Relaxed surfaces of La2NiP2 (P63/mmc)

Miller indices refer to the conventional cell with roughly a = 4.1 Å, c = 15.1 Å. A slab's termination, or an adsorbate's site, needn't be the most stable one. Unless it was free, the lattice is the bulk crystal's, which may come from another functional.

A (10-12) slab (16 La, 8 Ni and 16 P atoms), relaxed in PBEsol:
40
Lattice="4.0636 0 0 0 16.6845 0 0 0 28.8383" pbc="T T F"
La 0 3.947 7.994
Ni 2.032 1.803 8.507
P 0 1.391 9.22
P 2.032 5.208 9.439
La 2.032 15.733 9.364
P 0 13.681 9.592
La 2.032 11.559 9.949
P 0 9.432 10.426
Ni 0 0.378 11.247
La 2.032 2.769 11.163
Ni 2.032 8.795 11.245
La 0 6.544 11.267
P 2.032 16.575 12.283
La 0 14.291 12.509
P 0 3.974 12.84
P 2.032 12.195 12.757
La 0 10.112 13.22
P 2.032 7.766 13.329
La 0 1.264 14.202
Ni 0 7.27 14.385
Ni 2.032 15.707 14.453
La 2.032 5.028 14.637
P 0 15.21 15.51
La 2.032 12.865 15.618
P 2.032 2.318 15.998
P 0 10.782 16.082
La 2.032 8.686 16.33
P 0 6.402 16.555
Ni 2.032 5.914 17.591
Ni 0 14.182 17.594
La 2.032 16.433 17.571
La 0 3.524 17.676
P 2.032 13.545 18.412
La 0 11.418 18.889
P 2.032 9.296 19.246
P 0 1.085 19.399
La 0 7.244 19.475
P 2.032 4.901 19.618
Ni 0 4.489 20.331
La 2.032 2.346 20.844

A (10-13) slab (32 La, 16 Ni and 32 P atoms), relaxed in PBEsol:
80
Lattice="8.1273 0 0 2.0318 18.4472 0 0 0 27.1835" pbc="T T F"
P 8.127 5.992 8.067
La 4.064 3.127 8.847
La 8.127 3.379 8.824
Ni 2.044 0.901 8.958
Ni 6.083 0.902 8.959
La 4.064 12.265 9.186
La 8.127 12.262 9.189
P 2.031 14.415 9.215
P 6.096 14.418 9.216
P 2.041 10.096 9.315
P 6.086 10.096 9.315
La 4.058 16.486 9.348
La 8.133 16.486 9.347
P 8.127 0.388 9.529
P 4.064 0.367 9.587
La 1.944 7.143 9.72
La 6.183 7.143 9.72
Ni 4.064 9.304 10.016
Ni 8.127 9.331 10.037
P 2.109 4.189 10.596
P 6.019 4.189 10.596
Ni 2.032 17.487 11.42
Ni 6.095 17.488 11.445
La 2.019 1.381 11.691
La 6.108 1.381 11.691
P 4.064 7.937 11.909
P 8.127 7.928 11.906
P 4.063 12.411 12.073
P 8.128 12.408 12.073
La 2.035 10.273 12.182
La 6.093 10.274 12.183
La 2.032 14.527 12.177
La 6.096 14.524 12.174
P 4.066 16.831 12.388
P 8.125 16.831 12.388
La 4.064 4.986 12.638
La 8.127 4.989 12.633
Ni 2.028 7.239 12.84
Ni 6.099 7.239 12.841
P 4.064 2.153 13.595
P 8.127 2.195 13.588
Ni 4.068 15.557 14.343
Ni 8.123 15.556 14.343
La 2.032 17.81 14.545
La 6.096 17.806 14.551
P 2.03 5.964 14.796
P 6.098 5.964 14.796
La 4.064 8.268 15.006
La 8.127 8.272 15.01
La 4.061 12.523 15.001
La 8.13 12.522 15.001
P 2.032 10.385 15.11
P 6.095 10.387 15.11
P 2.032 14.859 15.274
P 6.095 14.867 15.277
La 2.045 2.968 15.493
La 6.083 2.968 15.493
Ni 8.127 5.308 15.738
Ni 4.064 5.309 15.764
P 1.955 0.16 16.588
P 6.172 0.16 16.588
Ni 6.096 13.464 17.146
Ni 2.032 13.491 17.168
La 4.151 15.653 17.464
La 8.04 15.653 17.463
P 8.127 3.981 17.596
P 4.064 3.961 17.654
La 2.037 6.31 17.836
La 6.09 6.31 17.836
P 4.054 12.699 17.869
P 8.137 12.699 17.869
P 4.064 8.381 17.969
P 8.127 8.378 17.967
La 2.032 10.531 17.997
La 6.096 10.534 17.995
Ni 2.019 3.447 18.225
Ni 6.108 3.447 18.225
La 8.127 1.221 18.337
La 4.064 0.969 18.359
P 6.095 16.804 19.116

A (10-14) slab (20 La, 10 Ni and 20 P atoms), relaxed in PBEsol:
50
Lattice="4.0636 0 0 0 20.6638 0 0 0 27.6627" pbc="T T F"
P 0 6.688 8.083
La 2.032 8.909 8.298
La 0 3.689 8.355
P 0 11.064 8.572
Ni 2.032 5.81 8.68
P 0 0.809 8.792
La 2.032 13.138 8.987
Ni 2.032 16.103 9.071
La 0 18.616 9.261
P 0 15.469 9.509
P 2.032 4.271 10.441
La 2.032 1.223 10.763
La 0 6.563 10.97
P 2.032 8.678 11.187
Ni 0 13.852 11.176
P 2.032 18.993 11.242
Ni 0 3.483 11.268
La 0 10.773 11.519
La 2.032 16.108 11.807
P 2.032 13.027 12.019
P 0 1.92 13.06
La 0 19.527 13.381
La 2.032 4.152 13.518
P 0 6.279 13.831
Ni 2.032 11.472 13.761
P 0 16.611 13.831
Ni 2.032 1.087 13.902
La 2.032 8.407 14.145
La 0 13.695 14.282
P 0 10.638 14.603
P 2.032 20.195 15.644
La 2.032 17.114 15.855
La 0 1.785 16.144
Ni 0 9.076 16.394
P 2.032 14.229 16.421
P 2.032 3.881 16.475
Ni 0 19.371 16.487
La 0 5.996 16.692
La 2.032 11.335 16.9
P 2.032 8.288 17.221
P 0 17.753 18.154
La 0 14.607 18.402
Ni 2.032 17.119 18.591
La 2.032 20.085 18.676
P 0 11.749 18.871
Ni 2.032 6.748 18.983
P 0 1.495 19.091
La 0 8.869 19.307
La 2.032 3.65 19.364
P 0 5.87 19.579

A (11-28) slab (32 La, 16 Ni and 32 P atoms), relaxed in PBEsol:
80
Lattice="7.0384 0 0 0 22.2046 0 0 0 25.4968" pbc="T T F"
P 0.119 8.325 7.978
La 6.047 11.004 7.982
P 6.919 19.428 7.978
La 0.992 22.106 7.982
P 2.287 2.745 8.132
La 1.235 5.583 8.064
P 4.751 13.847 8.132
La 5.803 16.685 8.064
Ni 0.118 2.38 8.282
Ni 6.921 13.482 8.282
Ni 3.397 1.077 9.271
La 4.661 3.922 9.316
P 3.491 6.626 9.258
La 2.419 9.368 9.274
Ni 3.641 12.179 9.271
La 2.378 15.025 9.316
P 3.547 17.728 9.258
La 4.619 20.47 9.274
P 5.689 1.109 9.392
P 1.349 12.212 9.392
La 5.887 7.851 10.519
La 1.152 18.953 10.519
P 0.019 5.184 10.59
Ni 0.082 10.7 10.643
P 7.019 16.286 10.59
Ni 6.956 21.802 10.643
P 4.772 10.716 10.68
P 2.267 21.818 10.68
La 1.129 2.472 10.878
La 5.909 13.574 10.878
P 3.589 3.681 11.974
La 2.399 6.386 11.978
P 3.45 14.783 11.974
La 4.639 17.489 11.978
P 1.233 9.207 12.058
Ni 3.582 9.228 12.06
Ni 3.456 20.33 12.06
P 5.805 20.309 12.058
La 4.643 0.945 12.18
La 2.395 12.048 12.18
La 5.914 4.898 13.317
La 1.124 16.001 13.317
Ni 0.063 7.718 13.437
P 4.752 7.739 13.439
P 2.286 18.841 13.439
Ni 6.975 18.82 13.437
P 6.969 2.162 13.522
La 5.918 10.56 13.519
P 0.069 13.265 13.522
La 1.12 21.662 13.519
La 2.39 3.372 14.619
La 4.648 14.474 14.619
P 1.253 6.23 14.817
P 5.786 17.332 14.817
P 3.5 0.66 14.907
Ni 3.601 6.246 14.854
P 3.538 11.762 14.907
Ni 3.437 17.349 14.854
La 2.367 9.095 14.978
La 4.671 20.197 14.978
P 4.868 4.734 16.104
P 2.17 15.836 16.104
La 5.897 1.921 16.181
Ni 0.122 4.767 16.225
La 5.939 7.578 16.223
P 7.011 10.32 16.239
La 1.141 13.023 16.181
Ni 6.916 15.869 16.225
La 1.1 18.68 16.223
P 0.028 21.422 16.239
Ni 3.401 3.464 17.215
Ni 3.637 14.566 17.215
La 2.284 0.261 17.433
P 1.232 3.099 17.365
La 4.754 11.363 17.433
P 5.807 14.201 17.365
La 2.528 5.942 17.515
P 3.638 8.621 17.519
La 4.511 17.044 17.515
P 3.4 19.723 17.519

A (20-23) slab (28 La, 14 Ni and 28 P atoms), relaxed in PBEsol with the first 38 atoms held:
70
Lattice="4.0636 0 0 2.0318 32.0437 0 0 0 30.2085" pbc="T T F"
Ni 4.064 24.995 12.42
La 4.064 11.059 12.527
P 2.032 0.865 12.697
P 4.064 4.822 12.836
La 4.064 18.974 12.804
La 2.032 22.715 12.867
P 2.032 8.779 12.974
La 2.032 30.629 13.144
Ni 2.032 16.694 13.251
P 4.064 28.565 13.666
Ni 4.064 8.393 14.082
La 2.032 26.501 14.189
P 4.064 16.307 14.359
La 4.064 2.372 14.465
La 2.032 6.113 14.529
P 2.032 20.264 14.497
P 4.064 24.222 14.635
La 2.032 14.028 14.805
Ni 2.032 0.092 14.912
P 4.064 11.964 15.328
Ni 2.032 23.835 15.743
La 2.032 9.9 15.85
P 2.032 31.749 16.02
La 2.032 17.814 16.127
P 2.032 3.663 16.158
La 4.064 21.555 16.19
P 4.064 7.62 16.297
La 4.064 29.47 16.467
Ni 4.064 15.534 16.574
P 2.032 27.406 16.989
Ni 2.032 7.233 17.404
La 4.064 25.342 17.511
P 2.032 15.148 17.681
La 2.032 1.212 17.788
P 4.064 19.105 17.82
La 4.064 4.954 17.851
P 2.032 23.062 17.958
La 4.064 12.868 18.128
La 4.064 4.517 8.102
Ni 2.032 2.391 8.715
P 4.064 1.994 9.442
P 2.032 5.958 9.456
La 2.032 19.96 9.681
La 4.064 31.728 9.877
Ni 4.064 17.733 10.286
P 2.032 29.703 10.312
La 4.064 27.633 10.903
P 4.064 21.337 11.015
P 2.032 17.447 11.064
La 4.064 7.164 11.237
La 2.032 3.524 11.253
P 2.032 25.497 11.526
Ni 4.064 1.207 11.592
La 4.064 15.147 11.558
P 2.032 13.076 11.953
Ni 2.032 31.027 18.237
P 2.032 10.812 18.667
Ni 4.064 22.691 19.032
La 4.064 8.777 19.111
P 4.064 30.496 19.124
La 2.032 20.374 19.455
P 4.064 2.585 19.642
P 2.032 6.481 19.587
La 2.032 28.355 19.757
P 4.064 26.307 20.316
Ni 4.064 6.18 20.354
La 2.032 24.245 20.768
La 2.032 3.96 20.968
P 4.064 21.966 21.158
Ni 2.032 21.71 21.926
